Relaxed point defects in Ba3Zr2O7 (I4/mmm)

Each is one defect in a periodic cell, named by the atoms that it adds and removes. Nearby atoms may have rearranged, and its site needn't be the most stable one. Unless it was free, the lattice is the bulk crystal's, which may come from another functional.

One interstitial H atom (Ba27HO63Zr18, charge +1), loosely relaxed in r2SCAN:
109
Lattice="12.6108 0 0 0 12.6108 0 6.3054 6.3054 10.9265" pbc="T T T"
O 2.103 2.092 0
O 10.507 2.093 0
Ba 4.165 4.187 0.022
Ba 8.444 4.187 0.023
Ba 12.611 4.21 0.008
O 6.306 6.222 0.011
O 2.121 6.317 0
O 10.491 6.314 -0.001
Ba 4.176 8.435 0.021
Ba 8.434 8.433 0.023
Ba 12.611 8.408 0.01
O 2.117 10.501 0.002
O 10.494 10.503 0.002
O 6.304 12.616 2.025
Zr 2.106 2.105 2.121
O 4.204 2.106 2.079
Zr 6.305 2.11 2.109
O 8.406 2.105 2.078
Zr 10.503 2.105 2.123
O 12.61 2.099 2.094
O 2.108 4.204 2.076
O 10.502 4.203 2.077
Zr 2.101 6.308 2.129
O 4.209 6.308 2.099
O 8.401 6.308 2.099
Zr 10.509 6.308 2.128
O 12.61 6.306 2.097
O 2.108 8.409 2.102
O 6.305 8.4 2.085
O 10.503 8.409 2.101
Zr 2.104 10.509 2.127
O 4.203 10.506 2.102
Zr 6.306 10.509 2.114
O 8.407 10.507 2.101
Zr 10.506 10.508 2.126
O 12.61 10.518 2.077
O 2.1 12.612 2.095
O 10.51 12.612 2.096
O 6.305 4.209 2.157
Zr 6.306 6.3 2.179
Ba 12.611 12.624 3.93
Ba 4.184 4.193 4.072
Ba 8.424 4.192 4.07
Ba 12.611 4.206 4.066
Ba 4.21 8.405 4.061
Ba 8.402 8.405 4.061
Ba 12.611 8.42 4.067
Ba 4.215 12.621 4.056
Ba 8.395 12.621 4.055
O 6.304 6.329 4.231
O 10.499 6.293 4.208
O 14.725 6.294 4.209
O 6.305 10.532 4.2
O 10.524 10.513 4.216
O 14.694 10.514 4.217
O 6.305 14.672 4.196
O 10.506 14.722 4.208
O 14.714 14.721 4.206
O 12.61 12.719 6.616
O 4.217 4.179 6.719
O 8.395 4.18 6.719
O 12.611 4.229 6.719
O 12.611 8.271 6.696
O 4.194 8.439 6.721
O 8.417 8.438 6.721
H 12.612 11.754 6.651
O 4.207 12.585 6.718
O 8.407 12.586 6.719
Ba 6.306 6.297 6.872
Ba 10.527 6.301 6.862
Ba 14.695 6.299 6.862
Ba 10.343 10.444 6.865
Ba 14.879 10.444 6.864
Ba 6.306 10.509 6.869
Ba 6.304 14.707 6.861
Ba 10.479 14.731 6.872
Ba 14.743 14.732 6.869
O 12.612 10.565 8.527
O 8.413 6.301 8.821
O 16.808 6.302 8.821
O 6.305 8.384 8.83
Zr 8.396 8.391 8.822
O 10.507 8.429 8.828
Zr 12.61 8.431 8.767
O 14.714 8.429 8.829
Zr 16.826 8.391 8.822
O 6.306 12.621 8.839
Zr 8.406 12.613 8.816
O 10.526 12.599 8.799
O 14.696 12.6 8.797
Zr 16.816 12.614 8.816
O 8.412 14.71 8.827
O 12.612 14.684 8.778
O 16.809 14.71 8.83
O 6.306 16.816 8.847
Zr 8.406 16.813 8.806
O 10.51 16.806 8.827
Zr 12.611 16.819 8.806
O 14.711 16.806 8.828
Zr 16.816 16.812 8.806
O 12.611 6.316 8.884
O 8.385 10.505 8.854
O 16.836 10.505 8.854
Zr 12.611 12.623 8.959
Ba 10.515 6.305 10.923
Ba 14.707 6.305 10.924
O 12.61 8.54 10.894
O 12.61 16.766 10.917
Ba 6.305 18.904 10.923

One interstitial H atom (Ba60HO140Zr40, charge -1), relaxed in r2SCAN:
241
Lattice="-10.509 -6.3054 -10.9265 -10.509 6.3054 10.9265 0 16.8143 0" pbc="T T T"
Ba -10.511 6.305 -10.915
O -10.507 -4.195 -8.832
O -10.51 -0.009 -8.812
O -10.507 4.212 -8.83
O -10.506 8.4 -8.832
O -12.611 6.306 -8.726
Ba -10.51 -2.103 -6.872
Ba -10.52 2.09 -6.865
Ba -10.519 10.521 -6.868
O -12.61 3.903 -6.765
Ba -10.522 6.305 -6.801
O -12.611 8.707 -6.767
O -12.612 0.022 -6.722
O -8.388 -0.022 -6.713
O -8.396 4.197 -6.715
O -8.393 8.415 -6.717
O -12.613 12.587 -6.728
O -8.399 12.628 -6.715
H -12.611 6.305 -5.463
O -14.71 -2.102 -4.218
O -10.512 -2.103 -4.218
O -6.302 -2.107 -4.213
O -14.721 2.09 -4.211
O -10.502 2.09 -4.211
O -6.291 2.091 -4.214
O -15.017 6.307 -4.16
O -10.205 6.306 -4.16
O -6.324 6.304 -4.2
O -14.72 10.521 -4.211
O -10.501 10.521 -4.211
O -6.288 10.526 -4.211
Ba -16.816 0 -4.062
Ba -12.611 0.003 -4.066
Ba -8.406 0 -4.062
Ba -4.204 -0.001 -4.064
Ba -16.826 4.214 -4.058
Ba -12.611 4.216 -4.126
Ba -8.396 4.214 -4.059
Ba -4.206 4.204 -4.061
Ba -16.825 8.398 -4.06
Ba -12.611 8.394 -4.126
Ba -8.396 8.398 -4.06
Ba -4.2 8.407 -4.058
Ba -16.816 12.608 -4.062
Ba -12.611 12.606 -4.067
Ba -8.406 12.608 -4.062
Ba -4.206 12.609 -4.062
O -12.611 6.306 -2.205
O -18.913 -0.001 -2.102
O -14.718 -0.003 -2.098
O -10.504 -0.003 -2.098
O -6.309 -0.002 -2.102
O -2.102 -0.001 -2.083
Zr -18.916 2.101 -2.124
O -16.816 2.101 -2.097
Zr -14.709 2.105 -2.127
O -12.611 2.072 -2.079
Zr -10.512 2.105 -2.127
O -8.406 2.1 -2.098
Zr -6.306 2.1 -2.124
O -4.203 2.097 -2.1
Zr -2.102 2.104 -2.127
O -18.926 4.201 -2.095
O -14.704 4.201 -2.093
O -10.518 4.201 -2.092
O -6.296 4.201 -2.095
O -2.103 4.203 -2.138
Zr -18.917 6.306 -2.107
Zr -14.727 6.306 -2.129
Zr -10.494 6.306 -2.129
Zr -6.305 6.306 -2.107
O -4.2 6.306 -2.107
Zr -2.102 6.303 -2.126
O -18.922 8.409 -2.101
O -14.705 8.409 -2.092
O -10.517 8.409 -2.092
O -6.3 8.409 -2.1
O -2.102 8.407 -2.081
Zr -18.917 10.51 -2.119
O -16.816 10.511 -2.096
Zr -14.709 10.505 -2.126
O -12.611 10.536 -2.08
Zr -10.512 10.505 -2.126
O -8.405 10.51 -2.097
Zr -6.305 10.51 -2.118
O -4.202 10.509 -2.095
Zr -2.102 10.511 -2.117
O -18.918 12.611 -2.089
O -14.715 12.612 -2.099
O -10.507 12.612 -2.099
O -6.305 12.611 -2.089
O -2.102 12.61 -2.121
Zr -18.916 14.712 -2.12
O -16.814 14.71 -2.103
Zr -14.712 14.712 -2.125
O -12.611 14.712 -2.102
Zr -10.509 14.711 -2.125
O -8.408 14.709 -2.104
Zr -6.306 14.711 -2.121
O -4.204 14.713 -2.1
Zr -2.102 14.71 -2.121
O -16.837 6.304 -1.974
O -8.384 6.304 -1.973
Ba -16.815 0 -0.001
Ba -12.61 0.001 -0.004
Ba -8.406 0 -0.001
Ba -4.205 -0.001 -0.003
O -18.916 2.099 -0.002
O -14.718 2.099 0.001
O -10.502 2.099 0.001
O -6.307 2.098 -0.002
O -2.102 2.154 -0.017
Ba -16.814 4.203 0.001
Ba -12.611 4.206 -0.012
Ba -8.407 4.203 0.001
Ba -4.201 4.205 -0.002
Ba -0.004 4.205 -0.002
O -18.969 6.306 0.011
O -14.67 6.306 0.004
O -10.551 6.305 0.004
O -6.253 6.306 0.012
O -2.102 6.252 -0.013
Ba -16.817 8.41 0.004
Ba -12.61 8.405 -0.011
Ba -8.404 8.41 0.004
Ba -4.202 8.406 0.001
Ba -0.002 8.406 0.001
O -18.917 10.503 0
O -14.717 10.511 0.002
O -10.503 10.511 0.002
O -6.305 10.503 0.001
O -2.102 10.546 -0.003
Ba -16.814 12.608 0
Ba -12.61 12.609 -0.003
Ba -8.406 12.608 0
Ba -4.202 12.61 0.012
O -18.915 14.72 -0.002
O -14.709 14.713 -0.001
O -10.511 14.713 -0.001
O -6.308 14.72 -0.002
O -2.102 14.677 -0.006
O -2.101 8.385 1.976
O -2.101 16.836 1.973
Zr -18.916 2.102 2.12
O -16.813 2.098 2.102
Zr -14.712 2.102 2.119
O -12.611 2.105 2.093
Zr -10.509 2.103 2.12
O -8.408 2.098 2.102
Zr -6.306 2.102 2.12
O -4.206 2.11 2.093
Zr -2.102 2.102 2.105
O -18.911 4.203 2.09
O -14.714 4.203 2.099
O -10.507 4.203 2.099
O -6.31 4.203 2.09
O -2.102 4.203 2.106
Zr -18.919 6.305 2.122
O -16.813 6.307 2.076
Zr -14.71 6.305 2.119
O -12.61 6.305 2.123
Zr -10.51 6.306 2.119
O -8.407 6.306 2.076
Zr -6.303 6.305 2.122
O -4.203 6.298 2.114
Zr -2.102 6.305 2.111
O -18.914 8.406 2.101
O -14.712 8.407 2.1
O -10.508 8.408 2.1
O -6.308 8.406 2.101
Zr -18.921 10.512 2.127
O -16.813 10.508 2.103
Zr -14.713 10.509 2.121
O -12.61 10.509 2.096
Zr -10.507 10.509 2.121
O -8.408 10.509 2.104
Zr -6.3 10.513 2.128
O -4.205 10.517 2.096
Zr -2.101 10.495 2.131
O -18.889 12.611 2.078
O -14.712 12.611 2.099
O -10.508 12.612 2.099
O -6.332 12.611 2.078
Zr -18.92 14.709 2.124
O -16.812 14.719 2.096
Zr -14.714 14.713 2.122
O -12.61 14.714 2.104
Zr -10.507 14.713 2.122
O -8.409 14.719 2.097
Zr -6.302 14.709 2.125
O -4.206 14.707 2.094
Zr -2.102 14.726 2.128
O -18.915 16.816 2.096
O -14.708 16.815 2.099
O -10.512 16.815 2.099
O -6.306 16.816 2.096
Ba -16.817 4.205 4.062
Ba -12.61 4.203 4.063
Ba -8.403 4.205 4.062
Ba -4.203 4.202 4.055
Ba -16.816 8.404 4.061
Ba -12.61 8.407 4.061
Ba -8.405 8.404 4.061
Ba -4.193 8.396 4.061
Ba -16.82 12.612 4.064
Ba -12.61 12.611 4.061
Ba -8.401 12.611 4.065
Ba -4.19 12.611 4.126
Ba -16.815 16.815 4.062
Ba -12.61 16.815 4.063
Ba -8.406 16.815 4.062
Ba -4.194 16.827 4.058
O -14.724 6.303 4.213
O -10.497 6.303 4.213
O -6.325 6.284 4.214
O -14.71 10.51 4.215
O -10.51 10.511 4.215
O -6.317 10.503 4.212
O -14.716 14.713 4.214
O -10.505 14.713 4.215
O -6.32 14.722 4.21
O -14.705 18.915 4.212
O -10.516 18.915 4.213
O -6.314 18.934 4.211
O -12.612 4.213 6.712
O -8.41 4.198 6.714
O -12.612 8.393 6.707
O -8.421 8.397 6.713
O -12.611 12.627 6.706
O -8.389 12.609 6.726
O -12.612 16.802 6.714
O -8.423 16.831 6.715
Ba -10.509 6.304 6.863
Ba -10.507 10.51 6.865
Ba -10.512 14.712 6.868
Ba -10.507 18.914 6.865
O -10.51 8.403 8.825
O -10.513 12.611 8.82
O -10.511 16.815 8.83
O -10.509 21.019 8.825
Ba -10.508 6.305 10.923

One interstitial H atom (Ba27HO63Zr18, charge +1), relaxed in HSE06:
109
Lattice="12.6108 0 0 0 12.6108 0 6.3054 6.3054 10.9265" pbc="T T T"
Ba 4.162 4.181 0.026
Ba 8.449 4.181 0.026
Ba 12.611 4.209 0.004
O 6.306 6.23 0.003
O 2.118 6.316 0.001
O 10.493 6.314 0.001
Ba 4.17 8.439 0.026
Ba 8.441 8.439 0.026
Ba 12.611 8.41 0.006
O 2.117 10.501 0.001
O 10.494 10.504 0.002
O 6.304 12.616 2.034
Zr 2.106 2.106 2.119
O 4.204 2.105 2.084
Zr 6.305 2.111 2.108
O 8.406 2.105 2.084
Zr 10.503 2.106 2.12
O 12.61 2.099 2.095
O 2.107 4.203 2.082
O 10.502 4.203 2.084
Zr 2.102 6.307 2.128
O 4.21 6.308 2.103
O 8.401 6.308 2.104
Zr 10.508 6.307 2.128
O 12.61 6.305 2.1
O 2.105 8.409 2.106
O 6.305 8.4 2.091
O 10.502 8.409 2.105
Zr 2.104 10.508 2.125
O 4.202 10.507 2.106
Zr 6.305 10.509 2.115
O 8.407 10.507 2.104
Zr 10.505 10.509 2.125
O 12.61 10.519 2.083
O 2.098 12.612 2.097
O 10.511 12.612 2.099
O 6.305 4.21 2.156
Zr 6.306 6.301 2.176
Ba 12.61 12.63 3.928
Ba 4.188 4.192 4.068
Ba 8.422 4.193 4.068
Ba 12.611 4.204 4.063
Ba 4.208 8.405 4.057
Ba 8.402 8.405 4.057
Ba 12.61 8.417 4.069
Ba 4.214 12.619 4.055
Ba 8.397 12.618 4.055
O 6.305 6.332 4.222
O 10.495 6.293 4.2
O 14.728 6.293 4.199
O 6.306 10.528 4.192
O 10.523 10.512 4.208
O 14.694 10.514 4.208
O 6.307 14.672 4.186
O 10.503 14.724 4.197
O 14.717 14.723 4.197
H 12.612 11.748 6.644
O 12.611 12.71 6.612
O 4.216 4.18 6.727
O 8.396 4.181 6.726
O 12.61 4.223 6.73
O 12.61 8.286 6.707
O 4.195 8.441 6.729
O 8.415 8.44 6.729
O 4.205 12.583 6.732
O 8.407 12.581 6.732
Ba 6.306 6.299 6.872
Ba 10.523 6.301 6.862
Ba 14.697 6.301 6.861
Ba 10.336 10.437 6.872
Ba 14.886 10.437 6.872
Ba 6.305 10.513 6.872
Ba 6.305 14.708 6.864
Ba 10.471 14.733 6.875
Ba 14.751 14.734 6.875
O 12.611 10.561 8.547
O 8.412 6.302 8.816
O 16.811 6.302 8.816
O 6.305 8.385 8.825
Zr 8.397 8.392 8.823
O 10.508 8.429 8.822
Zr 12.61 8.428 8.77
O 14.714 8.429 8.822
Zr 16.825 8.392 8.823
O 8.387 10.505 8.847
O 16.834 10.505 8.847
O 6.306 12.622 8.834
Zr 8.405 12.614 8.82
O 10.526 12.601 8.799
O 14.697 12.601 8.799
Zr 16.817 12.614 8.82
O 8.413 14.709 8.825
O 12.612 14.683 8.778
O 16.811 14.709 8.827
O 6.306 16.817 8.839
Zr 8.406 16.812 8.806
O 10.511 16.807 8.823
Zr 12.611 16.819 8.808
O 14.711 16.807 8.824
Zr 16.816 16.812 8.807
O 12.611 6.314 8.87
Zr 12.611 12.621 8.951
Ba 10.513 6.308 10.919
Ba 14.708 6.308 10.919
O 8.408 8.398 10.925
O 16.813 8.399 10.925
O 12.61 8.531 10.896
O 12.61 16.772 10.919
Ba 6.305 18.902 10.92

One interstitial H atom (Ba27HO63Zr18, atomic moments summing to 0.4 μB), loosely relaxed in HSE06:
109
Lattice="12.6108 0 0 0 12.6108 0 6.3054 6.3054 10.9265" pbc="T T T"
Ba 4.177 4.184 0.014
Ba 8.434 4.184 0.014
O 6.307 6.273 0.013
Ba 4.185 8.426 0.014
Ba 8.427 8.426 0.012
Ba 12.611 8.401 0.004
O 4.214 10.513 2.023
O 8.396 10.514 2.02
Zr 2.106 2.11 2.115
O 4.203 2.102 2.092
Zr 6.305 2.103 2.119
O 8.408 2.101 2.092
Zr 10.505 2.11 2.117
O 12.611 2.13 2.065
O 2.113 4.208 2.089
O 6.306 4.207 2.115
O 10.497 4.208 2.092
Zr 2.098 6.315 2.129
O 4.208 6.309 2.1
O 8.403 6.309 2.098
Zr 10.513 6.314 2.128
O 12.611 6.288 2.086
O 2.093 8.408 2.089
O 6.305 8.399 2.102
O 10.516 8.408 2.087
Zr 2.118 10.505 2.117
Zr 6.306 10.507 2.099
Zr 10.492 10.505 2.116
O 2.087 12.613 2.093
O 6.305 12.614 2.07
O 10.523 12.613 2.094
Zr 6.306 6.303 2.17
O 12.61 10.518 2.162
Ba 12.612 12.634 3.955
Ba 4.195 4.197 4.063
Ba 8.419 4.198 4.063
Ba 12.609 4.208 4.058
Ba 4.2 8.419 4.055
Ba 8.41 8.422 4.054
Ba 12.611 8.48 4.122
Ba 4.207 12.599 4.055
Ba 8.403 12.594 4.056
O 6.307 6.29 4.219
O 10.5 6.304 4.199
O 14.722 6.3 4.199
O 6.304 10.516 4.183
O 10.328 10.483 4.166
O 14.893 10.485 4.166
O 6.307 14.712 4.197
O 10.518 14.714 4.195
O 14.702 14.717 4.193
H 12.61 11.885 6.328
O 4.208 4.184 6.723
O 8.403 4.184 6.722
O 12.613 4.206 6.727
O 12.61 8.205 6.744
O 4.206 8.41 6.726
O 8.407 8.41 6.727
O 4.212 12.595 6.725
O 8.401 12.597 6.726
O 12.615 12.85 6.699
Ba 10.435 10.445 6.833
Ba 14.785 10.446 6.833
Ba 6.306 6.303 6.868
Ba 10.525 6.294 6.864
Ba 14.698 6.297 6.863
Ba 6.308 10.514 6.865
Ba 6.306 14.702 6.861
Ba 10.489 14.73 6.869
Ba 14.735 14.728 6.868
O 12.612 10.529 8.7
O 8.407 6.3 8.825
O 16.816 6.3 8.826
O 6.306 8.385 8.831
Zr 8.403 8.399 8.811
O 10.507 8.417 8.823
Zr 12.611 8.403 8.793
O 14.715 8.417 8.82
Zr 16.818 8.399 8.811
O 16.843 10.503 8.847
O 6.306 12.623 8.83
Zr 8.409 12.605 8.806
O 10.523 12.595 8.809
O 14.701 12.597 8.809
Zr 16.814 12.605 8.806
O 8.414 14.707 8.826
O 12.609 14.694 8.843
O 16.811 14.707 8.826
O 6.306 16.812 8.816
Zr 8.405 16.811 8.802
O 10.506 16.805 8.827
Zr 12.611 16.808 8.812
O 14.716 16.805 8.825
Zr 16.817 16.811 8.802
O 12.611 6.294 8.899
O 8.38 10.503 8.851
Zr 12.611 12.606 8.932
Ba 6.305 6.299 10.915
Ba 10.516 6.304 10.918
Ba 14.705 6.303 10.917
O 8.418 8.399 10.923
O 16.802 8.4 10.924
O 12.611 8.458 10.917
Ba 6.304 10.511 10.922
O 8.422 12.615 10.924
O 16.802 12.613 10.923
O 8.386 16.809 10.92
O 12.611 16.784 10.915
O 16.836 16.81 10.92

One interstitial H atom (Ba27HO63Zr18, charge -1), relaxed in HSE06:
109
Lattice="12.6108 0 0 0 12.6108 0 6.3054 6.3054 10.9265" pbc="T T T"
Ba 0.003 8.405 0.007
Ba 8.405 8.405 0.007
O 10.51 4.186 1.983
O 10.51 12.626 1.982
Zr 2.107 2.1 2.116
O 4.203 2.1 2.1
Zr 6.301 2.099 2.117
O 8.4 2.1 2.092
Zr 10.509 2.101 2.09
O 12.618 2.1 2.092
O 2.099 4.202 2.092
O 6.308 4.202 2.093
Zr 2.101 6.306 2.12
O 4.204 6.285 2.091
Zr 6.307 6.306 2.121
O 8.404 6.318 2.101
Zr 10.509 6.291 2.127
O 12.614 6.319 2.101
O 2.139 8.405 2.078
O 6.268 8.406 2.077
Zr 2.101 10.504 2.121
O 4.203 10.525 2.092
Zr 6.307 10.504 2.12
O 8.405 10.492 2.101
Zr 10.509 10.521 2.127
O 12.614 10.492 2.101
O 2.099 12.609 2.091
O 6.308 12.609 2.091
O 10.509 8.406 2.212
Ba 8.421 12.617 4.05
Ba 12.597 12.616 4.05
Ba 4.203 4.197 4.056
Ba 8.422 4.193 4.05
Ba 12.598 4.194 4.05
Ba 4.205 8.404 4.055
Ba 8.42 8.404 4.12
Ba 12.598 8.406 4.12
Ba 4.204 12.613 4.055
O 10.509 6.005 4.153
O 6.293 6.302 4.198
O 14.726 6.302 4.198
O 6.294 10.511 4.198
O 14.725 10.511 4.199
O 10.508 10.807 4.153
O 6.283 14.712 4.198
O 10.51 14.711 4.18
O 14.735 14.71 4.197
H 10.51 8.404 5.46
O 4.205 4.179 6.725
O 8.405 4.189 6.723
O 12.613 4.189 6.723
O 4.203 8.405 6.741
O 4.204 12.631 6.724
O 8.404 12.621 6.723
O 12.612 12.621 6.723
Ba 10.509 6.316 6.802
O 8.108 8.406 6.769
O 12.91 8.405 6.769
Ba 10.511 10.494 6.802
Ba 6.298 6.318 6.871
Ba 14.721 6.317 6.871
Ba 6.298 10.493 6.872
Ba 14.72 10.493 6.872
Ba 6.303 14.709 6.866
Ba 10.508 14.712 6.866
Ba 14.716 14.71 6.865
O 10.509 8.405 8.709
O 8.422 6.301 8.82
O 12.596 6.301 8.822
O 16.815 6.297 8.83
Zr 8.394 8.405 8.794
Zr 12.624 8.406 8.795
Zr 16.815 8.406 8.831
O 8.423 10.51 8.82
O 12.596 10.51 8.821
O 16.814 10.514 8.83
O 6.305 12.606 8.831
Zr 8.41 12.608 8.802
O 10.509 12.646 8.844
Zr 12.608 12.608 8.801
O 14.713 12.606 8.829
Zr 16.815 12.613 8.805
O 8.39 14.711 8.83
O 12.629 14.711 8.829
O 16.814 14.711 8.821
O 6.306 16.816 8.831
Zr 8.411 16.813 8.801
O 10.509 16.775 8.845
Zr 12.608 16.814 8.8
O 14.713 16.815 8.829
Zr 16.815 16.808 8.805
O 6.289 8.406 8.939
O 14.729 8.406 8.939
Ba 6.305 6.304 10.924
Ba 10.51 6.301 10.914
Ba 14.713 6.304 10.924
O 8.447 8.406 10.923
O 12.571 8.407 10.923
O 16.813 8.405 10.924
Ba 6.305 10.506 10.924
Ba 10.509 10.509 10.915
Ba 14.714 10.506 10.924
O 8.401 12.603 10.924
O 12.618 12.603 10.924
O 16.813 12.649 10.925
Ba 10.511 14.712 10.924
O 8.402 16.819 10.924
O 12.617 16.819 10.924
O 16.814 16.774 10.925
